Relaxed point defects in BAs (R-3m)

Each is one defect in a periodic cell, named by the atoms that it adds and removes. Nearby atoms may have rearranged, and its site needn't be the most stable one. Unless it was free, the lattice is the bulk crystal's, which may come from another functional.

One interstitial H atom (As32B32H, charge +1), loosely relaxed in r2SCAN+rVV10:
65
Lattice="6.7773 -3.9129 -5.5399 0 7.8257 -5.5399 6.7773 3.9129 5.5399" pbc="T T T"
B 6.782 3.891 -9.836
As 6.773 0.042 -7.103
As 5.075 2.962 -7.064
As 3.388 5.897 -7.097
As 6.779 5.901 -7.066
As 10.166 5.903 -7.09
As 8.48 2.958 -7.034
B 6.773 1.989 -6.392
B 5.078 4.926 -6.408
B 8.478 4.928 -6.399
H 0.196 7.614 -5.547
B 5.076 -1.009 -4.669
B 8.478 -1.008 -4.673
B 3.393 1.924 -4.671
B 6.773 1.921 -4.651
B 10.173 1.917 -4.663
B 1.683 4.862 -4.666
B 5.08 4.855 -4.665
B 8.476 4.859 -4.657
B 11.872 4.856 -4.668
B 3.38 7.798 -4.67
B 6.773 7.787 -4.682
B 10.163 7.802 -4.659
As 5.079 0.946 -3.975
As 8.473 0.95 -3.98
As 3.383 3.884 -3.986
As 6.778 3.884 -3.98
As 10.173 3.877 -3.984
As 5.078 6.816 -3.991
As 8.465 6.82 -3.984
As 6.779 -1.937 -3.942
As 1.738 6.794 -3.889
As 11.825 6.8 -3.927
As 1.731 1.041 -1.627
As 5.074 1.011 -1.554
As 8.472 1.01 -1.554
As 11.824 1.031 -1.596
As 3.382 3.945 -1.565
As 6.775 3.947 -1.555
As 10.175 3.948 -1.562
As 5.079 6.878 -1.552
As 8.482 6.883 -1.553
As 6.774 9.759 -1.635
B 3.377 0.026 -0.874
B 6.773 0.035 -0.879
B 10.164 0.03 -0.86
B 1.683 2.98 -0.875
B 5.076 2.974 -0.881
B 8.477 2.974 -0.886
B 11.868 2.977 -0.869
B 3.394 5.897 -0.855
B 6.78 5.911 -0.883
B 10.168 5.902 -0.862
B 5.078 8.841 -0.871
B 8.472 8.847 -0.871
B 5.076 2.901 0.861
B 8.48 2.903 0.855
B 6.782 5.842 0.859
As 6.779 1.921 1.498
As 5.089 4.863 1.53
As 8.48 4.866 1.517
As 3.386 1.926 1.55
As 10.164 1.933 1.559
As 6.779 7.792 1.56
B 6.78 3.941 4.299

One interstitial H atom (As32B32H, charge -1), loosely relaxed in r2SCAN+rVV10:
65
Lattice="6.7773 -3.9129 -5.5399 0 7.8257 -5.5399 6.7773 3.9129 5.5399" pbc="T T T"
B 6.775 3.892 -10.206
As 6.781 0.046 -7.092
As 5.085 2.964 -7.097
As 8.479 2.977 -7.098
As 3.392 5.925 -7.092
As 6.772 5.924 -7.094
As 10.167 5.913 -7.09
B 5.082 4.938 -6.502
B 6.803 1.996 -6.401
B 8.47 4.939 -6.402
H 5.084 3.176 -5.146
B 5.084 4.4 -4.867
B 5.083 -0.992 -4.66
B 8.481 -1 -4.66
B 3.342 1.906 -4.653
B 10.173 1.942 -4.663
B 1.677 4.879 -4.657
B 8.489 4.878 -4.656
B 11.861 4.882 -4.664
B 10.166 7.805 -4.67
B 6.827 1.906 -4.65
B 3.414 7.816 -4.65
B 6.753 7.813 -4.649
As 6.785 -1.969 -3.981
As 8.495 0.946 -3.966
As 5.083 0.965 -3.973
As 3.328 3.858 -3.96
As 6.838 3.859 -3.958
As 10.179 3.906 -3.978
As 1.704 6.845 -3.987
As 5.082 6.79 -3.97
As 8.464 6.843 -3.981
As 11.858 6.833 -3.983
As 5.084 1.022 -1.55
As 10.162 3.958 -1.552
As 5.082 6.926 -1.562
As 8.461 6.888 -1.555
As 6.777 9.826 -1.551
As 1.695 1.022 -1.541
As 8.467 1.025 -1.542
As 11.86 1.024 -1.548
As 3.38 3.972 -1.546
As 6.784 3.971 -1.545
B 10.16 0.051 -0.867
B 1.698 2.985 -0.855
B 5.082 2.987 -0.876
B 8.467 2.987 -0.854
B 11.86 2.988 -0.863
B 3.404 5.935 -0.863
B 6.759 5.934 -0.862
B 10.142 5.91 -0.864
B 5.083 8.852 -0.851
B 8.472 8.851 -0.863
B 3.391 0.055 -0.85
B 6.774 0.053 -0.849
B 5.084 2.916 0.868
B 8.461 2.914 0.882
B 6.769 5.852 0.878
As 3.391 1.938 1.557
As 6.776 1.934 1.557
As 10.158 1.944 1.558
As 5.082 4.875 1.562
As 8.451 4.862 1.572
As 6.766 7.818 1.558
B 6.78 3.962 4.677

One interstitial H atom (As32B32H, atomic moments summing to 0.5 μB), loosely relaxed in r2SCAN+rVV10:
65
Lattice="6.7773 -3.9129 -5.5399 0 7.8257 -5.5399 6.7773 3.9129 5.5399" pbc="T T T"
B 6.78 3.899 -9.814
As 6.777 0.015 -7.09
As 5.074 2.952 -7.058
As 3.389 5.882 -7.087
As 6.777 5.88 -7.064
As 10.168 5.882 -7.089
As 8.487 2.949 -7.045
B 6.778 1.976 -6.396
B 5.077 4.916 -6.397
B 8.479 4.917 -6.397
H 0.123 7.669 -5.544
B 5.074 -1 -4.677
B 8.483 -0.999 -4.68
B 3.394 1.939 -4.675
B 6.778 1.937 -4.658
B 10.169 1.937 -4.668
B 1.686 4.872 -4.676
B 5.082 4.87 -4.666
B 8.475 4.873 -4.667
B 11.87 4.868 -4.677
B 3.384 7.813 -4.667
B 6.777 7.799 -4.679
B 10.167 7.815 -4.668
As 5.083 0.959 -3.981
As 8.474 0.959 -3.98
As 3.385 3.905 -3.99
As 6.78 3.905 -3.982
As 10.17 3.904 -3.988
As 5.082 6.829 -3.984
As 8.472 6.832 -3.981
As 6.781 -1.914 -3.945
As 1.735 6.805 -3.902
As 11.824 6.807 -3.923
As 1.732 1.024 -1.623
As 5.08 0.995 -1.557
As 8.473 0.997 -1.558
As 11.826 1.018 -1.606
As 3.389 3.926 -1.552
As 6.776 3.926 -1.557
As 10.17 3.926 -1.553
As 5.082 6.866 -1.555
As 8.475 6.869 -1.553
As 6.777 9.735 -1.627
B 3.382 0.014 -0.866
B 6.777 0.018 -0.875
B 10.167 0.014 -0.864
B 1.689 2.963 -0.868
B 5.08 2.956 -0.873
B 8.474 2.959 -0.877
B 11.866 2.961 -0.863
B 3.396 5.886 -0.855
B 6.778 5.892 -0.877
B 10.166 5.888 -0.863
B 5.076 8.829 -0.867
B 8.478 8.834 -0.866
B 5.078 2.909 0.858
B 8.478 2.911 0.853
B 6.778 5.853 0.863
As 3.388 1.946 1.55
As 6.779 1.936 1.506
As 5.078 4.873 1.526
As 8.483 4.877 1.516
As 10.165 1.949 1.552
As 6.779 7.815 1.553
B 6.781 3.926 4.271
